Relaxed structures: Fm-3m NaF(100) on P-3m1 MgO2H2(0001)

7 cells of NaF(100) on 8 of MgO2H2(0001), with [011] along [11-20]; the film is strained by −2.9% and −3.9% in the plane and +1.4% along its normal. The learned potential PET-MAD placed the film on the substrate, for up to three pairs of terminations. DFT then relaxed up to 6 Å on each side of the interface, with the rest of the substrate held and the rest of the film rigid, and the same atoms of each slab alone.

The interface (56 F, 64 H, 32 Mg, 56 Na and 64 O atoms), relaxed in r2SCAN+rVV10:
272
Lattice="3.1197 0 0 0 21.6142 0 0 0 50.4" pbc="T T F"
H 1.571 0.891 7.388
H 0.011 3.593 7.388
H 1.571 6.295 7.388
H 0.011 8.996 7.388
H 1.571 11.698 7.388
H 0.011 14.4 7.388
H 1.571 17.102 7.388
H 0.011 19.804 7.388
O 1.565 0.896 8.342
O 0.005 3.598 8.342
O 1.565 6.3 8.342
O 0.005 9.002 8.342
O 1.565 11.704 8.342
O 0.005 14.405 8.342
O 1.565 17.107 8.342
O 0.005 19.809 8.342
Mg 1.564 2.698 9.366
Mg 0.005 5.399 9.366
Mg 1.564 8.101 9.366
Mg 0.005 10.803 9.366
Mg 1.565 13.505 9.366
Mg 0.005 16.206 9.366
Mg 1.564 18.908 9.366
Mg 0.005 21.61 9.366
O 0.007 1.796 10.412
O 1.567 4.498 10.412
O 0.007 7.2 10.412
O 1.566 9.902 10.412
O 0.007 12.603 10.412
O 1.567 15.305 10.412
O 0.007 18.007 10.412
O 1.567 20.709 10.412
H 0.002 1.798 11.371
H 1.562 4.5 11.371
H 0.002 7.202 11.371
H 1.562 9.903 11.371
H 0.002 12.605 11.371
H 1.562 15.307 11.371
H 0.002 18.009 11.371
H 1.562 20.71 11.371
H 1.56 0.901 11.992
H 0 3.602 11.992
H 1.56 6.304 11.992
H 0 9.006 11.992
H 1.56 11.708 11.992
H 0 14.409 11.992
H 1.56 17.111 11.992
H 0 19.813 11.992
O 1.56 0.901 12.957
O 0 3.602 12.957
O 1.56 6.304 12.957
O 0 9.006 12.957
O 1.56 11.708 12.957
O 0 14.409 12.957
O 1.56 17.111 12.957
O 0 19.813 12.957
Mg 0 0 13.995
Mg 1.56 2.702 13.995
Mg 0 5.404 13.995
Mg 1.56 8.105 13.995
Mg 0 10.807 13.995
Mg 1.56 13.509 13.995
Mg 0 16.211 13.995
Mg 1.56 18.912 13.995
O 0 1.801 15.033
O 1.56 4.503 15.033
O 0 7.205 15.033
O 1.56 9.906 15.033
O 0 12.608 15.033
O 1.56 15.31 15.033
O 0 18.012 15.033
O 1.56 20.714 15.033
H 0 1.801 15.998
H 1.56 4.503 15.998
H 0 7.205 15.998
H 1.56 9.906 15.998
H 0 12.608 15.998
H 1.56 15.31 15.998
H 0 18.012 15.998
H 1.56 20.714 15.998
H 1.56 0.901 16.566
H 0 3.602 16.566
H 1.56 6.304 16.566
H 0 9.006 16.566
H 1.56 11.708 16.566
H 0 14.409 16.566
H 1.56 17.111 16.566
H 0 19.813 16.566
O 1.56 0.901 17.531
O 0 3.602 17.531
O 1.56 6.304 17.531
O 0 9.006 17.531
O 1.56 11.708 17.531
O 0 14.409 17.531
O 1.56 17.111 17.531
O 0 19.813 17.531
Mg 0 0 18.569
Mg 1.56 2.702 18.569
Mg 0 5.404 18.569
Mg 1.56 8.105 18.569
Mg 0 10.807 18.569
Mg 1.56 13.509 18.569
Mg 0 16.211 18.569
Mg 1.56 18.912 18.569
O 0 1.801 19.607
O 1.56 4.503 19.607
O 0 7.205 19.607
O 1.56 9.906 19.607
O 0 12.608 19.607
O 1.56 15.31 19.607
O 0 18.012 19.607
O 1.56 20.714 19.607
H 3.082 1.77 20.566
H 1.593 4.516 20.567
H 3.078 7.232 20.566
H 1.598 9.925 20.567
H 3.086 12.615 20.567
H 1.59 15.31 20.567
H 3.088 18.005 20.567
H 1.592 20.694 20.567
H 0.048 3.555 21.142
H 1.512 6.368 21.074
H 1.511 0.887 21.229
H 0.05 9.03 21.188
H 1.513 11.695 21.234
H 0.045 14.394 21.228
H 1.515 17.111 21.226
H 0.045 19.82 21.239
O 1.556 6.331 22.034
O 0.015 3.605 22.102
O 0.007 8.997 22.148
O 1.547 0.921 22.188
O 1.554 11.674 22.194
O 0.012 14.384 22.188
O 1.549 17.112 22.186
O 0.013 19.835 22.199
Mg 0.01 5.418 23.026
Mg 3.115 0.02 23.242
Mg 1.563 2.726 23.178
Mg 1.551 8.095 23.151
Mg 0.009 10.785 23.231
Mg 1.56 13.491 23.237
Mg 3.119 16.203 23.233
Mg 1.564 18.918 23.242
O 1.55 4.566 24.16
O 3.088 7.16 24.189
O 0.013 1.86 24.27
O 1.588 9.851 24.28
O 3.112 12.574 24.286
O 1.56 15.289 24.268
O 0.01 18.003 24.273
O 1.546 20.731 24.291
H 1.86 4.947 24.987
H 2.768 6.78 25.013
H 2.813 2.218 25.11
H 1.931 9.49 25.109
H 2.772 12.353 25.164
H 1.89 15.214 25.174
H 2.804 18.078 25.179
H 1.873 20.948 25.175
Na 0.797 1.161 26.739
Na 0.755 4.248 26.74
F 2.335 5.852 26.662
Na 0.772 10.538 26.745
F 2.336 2.725 26.815
Na 0.799 7.454 26.759
F 2.346 8.975 26.829
Na 0.785 13.601 26.761
Na 0.785 16.658 26.765
Na 0.771 19.713 26.764
F 2.333 12.059 26.865
F 2.351 15.127 26.875
F 2.331 18.19 26.875
F 2.349 21.255 26.86
F 0.782 1.216 29.113
Na 2.341 2.748 29.107
F 0.781 4.313 29.059
Na 2.341 5.85 29.084
F 0.782 7.388 29.068
Na 2.341 8.955 29.116
F 0.782 10.487 29.119
Na 2.341 12.038 29.135
F 0.782 13.576 29.133
Na 2.342 15.118 29.145
F 0.782 16.659 29.135
Na 2.342 18.198 29.146
F 0.782 19.742 29.132
Na 2.342 21.279 29.134
Na 0.783 1.219 31.435
F 2.343 2.771 31.426
Na 0.783 4.307 31.423
F 2.343 5.85 31.411
Na 0.783 7.394 31.426
F 2.343 8.932 31.43
Na 0.783 10.485 31.437
F 2.343 12.023 31.449
Na 0.783 13.572 31.443
Na 0.783 16.658 31.445
Na 0.783 19.745 31.443
F 2.343 21.294 31.447
F 2.344 15.114 31.454
F 2.343 18.204 31.454
F 0.784 1.22 33.758
Na 2.344 2.764 33.758
F 0.784 4.308 33.758
Na 2.344 5.851 33.758
F 0.784 7.395 33.758
Na 2.344 8.939 33.758
F 0.784 10.483 33.758
Na 2.344 12.027 33.758
F 0.784 13.571 33.758
Na 2.344 15.115 33.758
F 0.784 16.659 33.758
Na 2.344 18.202 33.758
F 0.784 19.746 33.758
Na 2.344 21.29 33.758
Na 0.784 1.22 36.061
F 2.344 2.764 36.061
Na 0.784 4.308 36.061
F 2.344 5.851 36.061
Na 0.784 7.395 36.061
F 2.344 8.939 36.061
Na 0.784 10.483 36.061
F 2.344 12.027 36.061
Na 0.784 13.571 36.061
F 2.344 15.115 36.061
Na 0.784 16.659 36.061
F 2.344 18.202 36.061
Na 0.784 19.746 36.061
F 2.344 21.29 36.061
F 0.784 1.22 38.365
Na 2.344 2.764 38.365
F 0.784 4.308 38.365
Na 2.344 5.851 38.365
F 0.784 7.395 38.365
Na 2.344 8.939 38.365
F 0.784 10.483 38.365
Na 2.344 12.027 38.365
F 0.784 13.571 38.365
Na 2.344 15.115 38.365
F 0.784 16.659 38.365
Na 2.344 18.202 38.365
F 0.784 19.746 38.365
Na 2.344 21.29 38.365
Na 0.79 1.223 40.686
F 2.352 2.768 40.677
Na 0.79 4.311 40.686
F 2.352 5.856 40.677
Na 0.79 7.399 40.686
F 2.352 8.943 40.677
Na 0.79 10.486 40.686
F 2.352 12.031 40.677
Na 0.79 13.574 40.686
F 2.352 15.119 40.677
Na 0.79 16.662 40.686
F 2.352 18.206 40.677
Na 0.79 19.75 40.686
F 2.352 21.294 40.677
F 0.787 1.218 43.028
Na 2.345 2.761 42.983
F 0.787 4.306 43.028
Na 2.345 5.849 42.983
F 0.787 7.394 43.028
Na 2.345 8.937 42.983
F 0.787 10.481 43.028
Na 2.345 12.024 42.983
F 0.787 13.569 43.028
Na 2.345 15.112 42.983
F 0.787 16.657 43.028
Na 2.345 18.2 42.983
F 0.787 19.744 43.028
Na 2.345 21.288 42.983

The strained slab of Fm-3m NaF(100) alone (56 F and 56 Na atoms), relaxed in r2SCAN+rVV10:
112
Lattice="3.1197 0 0 0 21.6142 0 0 0 30.24" pbc="T T F"
Na 0.789 1.22 7.027
F 2.349 2.763 7.012
Na 0.788 4.307 7.029
F 2.349 5.851 7.014
Na 0.789 7.394 7.03
F 2.349 8.938 7.013
Na 0.79 10.481 7.029
F 2.35 12.025 7.012
Na 0.79 13.57 7.027
F 2.35 15.115 7.011
Na 0.791 16.66 7.028
F 2.35 18.203 7.013
Na 0.79 19.746 7.029
F 2.349 21.29 7.011
F 0.788 1.221 9.341
Na 2.347 2.764 9.338
F 0.788 4.308 9.343
Na 2.347 5.853 9.341
F 0.788 7.396 9.343
Na 2.348 8.939 9.337
F 0.788 10.483 9.343
Na 2.348 12.026 9.339
F 0.789 13.571 9.341
Na 2.348 15.114 9.335
F 0.789 16.659 9.342
Na 2.349 18.203 9.34
F 0.789 19.747 9.342
Na 2.348 21.291 9.335
Na 0.788 1.222 11.659
F 2.348 2.766 11.66
Na 0.787 4.31 11.659
F 2.347 5.854 11.66
Na 0.787 7.398 11.661
F 2.348 8.942 11.66
Na 0.787 10.486 11.659
F 2.348 12.029 11.659
Na 0.788 13.573 11.66
F 2.349 15.117 11.659
Na 0.789 16.661 11.659
F 2.349 18.205 11.661
Na 0.789 19.748 11.661
F 2.349 21.293 11.659
F 0.788 1.224 13.977
Na 2.348 2.768 13.977
F 0.788 4.311 13.977
Na 2.348 5.855 13.977
F 0.788 7.399 13.977
Na 2.348 8.943 13.977
F 0.788 10.487 13.977
Na 2.348 12.031 13.977
F 0.788 13.575 13.977
Na 2.348 15.119 13.977
F 0.788 16.663 13.977
Na 2.348 18.206 13.977
F 0.788 19.75 13.977
Na 2.348 21.294 13.977
Na 0.788 1.224 16.281
F 2.348 2.768 16.281
Na 0.788 4.311 16.281
F 2.348 5.855 16.281
Na 0.788 7.399 16.281
F 2.348 8.943 16.281
Na 0.788 10.487 16.281
F 2.348 12.031 16.281
Na 0.788 13.575 16.281
F 2.348 15.119 16.281
Na 0.788 16.663 16.281
F 2.348 18.206 16.281
Na 0.788 19.75 16.281
F 2.348 21.294 16.281
F 0.788 1.224 18.584
Na 2.348 2.768 18.584
F 0.788 4.311 18.584
Na 2.348 5.855 18.584
F 0.788 7.399 18.584
Na 2.348 8.943 18.584
F 0.788 10.487 18.584
Na 2.348 12.031 18.584
F 0.788 13.575 18.584
Na 2.348 15.119 18.584
F 0.788 16.663 18.584
Na 2.348 18.206 18.584
F 0.788 19.75 18.584
Na 2.348 21.294 18.584
Na 0.794 1.227 20.905
F 2.356 2.772 20.896
Na 0.794 4.315 20.905
F 2.356 5.859 20.896
Na 0.794 7.403 20.905
F 2.356 8.947 20.896
Na 0.794 10.49 20.905
F 2.356 12.035 20.896
Na 0.794 13.578 20.905
F 2.356 15.123 20.896
Na 0.794 16.666 20.905
F 2.356 18.21 20.896
Na 0.794 19.753 20.905
F 2.356 21.298 20.896
F 0.79 1.222 23.247
Na 2.349 2.765 23.202
F 0.79 4.31 23.247
Na 2.349 5.853 23.202
F 0.79 7.397 23.247
Na 2.349 8.941 23.202
F 0.79 10.485 23.247
Na 2.349 12.028 23.202
F 0.79 13.573 23.247
Na 2.349 15.116 23.202
F 0.79 16.661 23.247
Na 2.349 18.204 23.202
F 0.79 19.748 23.247
Na 2.349 21.291 23.202
